Relaxed structures from a DFT study of gaseous NbF2Cl3; name: trichlorodifluoroniobium

They can include metastable forms and fragments. An ion may have rearranged or come apart. Learned potentials proposed many of the starting structures.

The neutral form of NbF2Cl3 (3 Cl, 2 F and 1 Nb atoms, singlet), relaxed in ωB97X-D3(BJ):
6
pbc="F F F"
Nb -0.002 -0.001 0
F 0.324 -1.001 -1.539
F -0.321 1.001 1.54
Cl 2.215 0.08 0.412
Cl -1.246 -1.688 0.836
Cl -0.971 1.608 -1.249

The cation of NbF2Cl3 (3 Cl, 2 F and 1 Nb atoms, charge +1, doublet), relaxed in ωB97X-D3(BJ):
6
pbc="F F F"
Nb 0.016 0.273 -0.103
F 0.899 0.622 -1.636
F 0.706 1.604 0.9
Cl 0.172 -1.139 1.807
Cl 0.305 -2.052 -0.551
Cl -2.097 0.693 -0.417

The anion of NbF2Cl3 (3 Cl, 2 F and 1 Nb atoms, charge -1, doublet), relaxed in ωB97X-D3(BJ):
6
pbc="F F F"
Nb 0.051 -0.076 0.057
F 0.688 -1.491 -0.986
F 0.118 0.293 1.889
Cl 2.194 1.023 -0.204
Cl -1.994 -1.322 0.42
Cl -1.057 1.574 -1.175
